Relaxed structures: PbTiO3/Ba0.5Sr0.5TiO3 on NdScO3(001)

Each layer is strained to the substrate's lattice, and an alloy is one ordered cell. In a superlattice, the layers' middles were held while the interfaces relaxed.

Bulk Ba0.5Sr0.5TiO3, strained in its (001) plane, started from a⁻a⁻c⁻ tilts (Ba0.5Sr0.5TiO3), relaxed in r2SCAN:
{"group": "Pmma", "cell": {"a": 7.812, "b": 5.683, "c": 5.683}, "sites": [["Ba", "2e", 0.25, 0, 0.5], ["O", "2e", 0.25, 0, 0.9997], ["O", "2f", 0.25, 0.5, 0.5004], ["O", "8l", 0.0001, 0.254, 0.246], ["Sr", "2f", 0.25, 0.5, 0.9999], ["Ti", "2a", 0, 0, 0], ["Ti", "2d", 0, 0.5, 0.5]]}

A superlattice of the two layers (5 Ba, 72 O, 13 Pb, 6 Sr and 24 Ti atoms), relaxed in r2SCAN:
120
Lattice="5.683 0 0 0 5.683 0 0 0 46.6098" pbc="T T T"
Ti 0.148 0.001 0.03
O 1.332 1.422 0.04
O 4.208 1.444 0.043
Ti 3.009 2.842 0.03
O 4.208 4.236 0.045
O 1.332 4.259 0.039
Ba 2.895 0 1.968
Sr 0.116 2.842 1.986
O 2.768 2.841 1.972
O 5.648 5.682 1.971
Ti 0.126 0 3.917
O 1.345 1.417 3.923
O 4.239 1.467 3.918
Ti 2.987 2.841 3.917
O 4.24 4.214 3.919
O 1.346 4.266 3.923
Ba 2.868 0 5.876
O 5.661 0 5.871
Sr 0.057 2.841 5.888
O 2.804 2.841 5.866
Ti 0 0 7.811
O 1.398 1.443 7.81
O 4.285 1.444 7.813
Ti 2.841 2.841 7.811
O 1.398 4.239 7.809
O 4.285 4.24 7.812
O 0.002 0 9.764
Ba 2.842 0 9.764
Sr 0.001 2.842 9.764
O 2.839 2.842 9.764
Ti 0 0 11.716
O 1.398 1.443 11.718
O 4.285 1.444 11.715
Ti 2.841 2.841 11.716
O 1.398 4.239 11.718
O 4.285 4.24 11.715
Ba 2.841 0 13.669
O 5.681 0 13.669
O 2.844 2.841 13.669
Sr 5.682 2.841 13.669
Ti 0.121 0 15.625
O 1.345 1.419 15.624
O 4.239 1.465 15.625
Ti 2.979 2.841 15.629
O 4.239 4.217 15.625
O 1.346 4.264 15.624
Ba 2.901 0 17.587
O 5.64 0 17.576
Sr 0.107 2.842 17.559
O 2.779 2.841 17.573
Ti 0.159 0 19.516
O 1.333 1.426 19.508
O 4.223 1.463 19.54
Ti 2.978 2.841 19.531
O 4.223 4.219 19.54
O 1.333 4.256 19.508
Sr 0.132 2.842 21.437
Pb 3.118 0.001 21.482
O 5.55 0 21.458
O 2.756 2.841 21.456
Ti 0.187 0 23.383
O 1.323 1.436 23.367
O 4.181 1.431 23.359
Ti 2.98 2.842 23.369
O 1.324 4.247 23.368
O 4.182 4.251 23.359
Pb 3.155 0.002 25.332
O 5.571 0 25.327
Pb 0.295 2.841 25.325
O 2.686 2.84 25.325
O 4.168 1.407 27.225
O 4.168 4.276 27.224
Ti 0.153 0 27.277
O 1.328 1.422 27.319
Ti 3.021 2.842 27.26
O 1.328 4.259 27.318
Pb 3.015 0.001 29.204
Pb 0.241 2.842 29.226
O 2.848 2.841 29.204
O 5.496 5.682 29.207
O 1.42 1.421 31.019
O 1.421 4.263 31.019
Ti 0 0 31.145
Ti 2.841 2.841 31.145
O 4.262 1.42 31.272
O 4.263 4.262 31.272
O 0.16 0 33.078
Pb 2.873 0 33.078
O 2.682 2.841 33.078
Pb 5.651 2.842 33.078
O 4.262 1.42 34.885
O 4.263 4.262 34.885
Ti 0 0 35.012
Ti 2.841 2.841 35.012
O 1.42 1.421 35.138
O 1.421 4.263 35.138
Pb 2.81 0 36.945
O 5.523 0 36.945
Pb 0.032 2.841 36.945
O 3.001 2.842 36.945
O 1.34 1.417 38.794
O 1.338 4.263 38.795
Ti 0.131 0.001 38.867
O 4.187 1.42 38.949
Ti 3.009 2.843 38.885
O 4.186 4.264 38.948
Pb 3.143 0.005 40.814
Pb 0.283 2.848 40.828
O 2.67 2.838 40.823
O 5.598 5.679 40.818
O 4.162 1.408 42.739
O 4.164 4.272 42.739
Ti 0.181 0.002 42.758
O 1.328 1.43 42.774
Ti 3.005 2.843 42.757
O 1.327 4.251 42.775
Pb 3.141 0.005 44.663
Pb 0.297 2.847 44.723
O 2.723 2.838 44.694
O 5.538 5.68 44.692
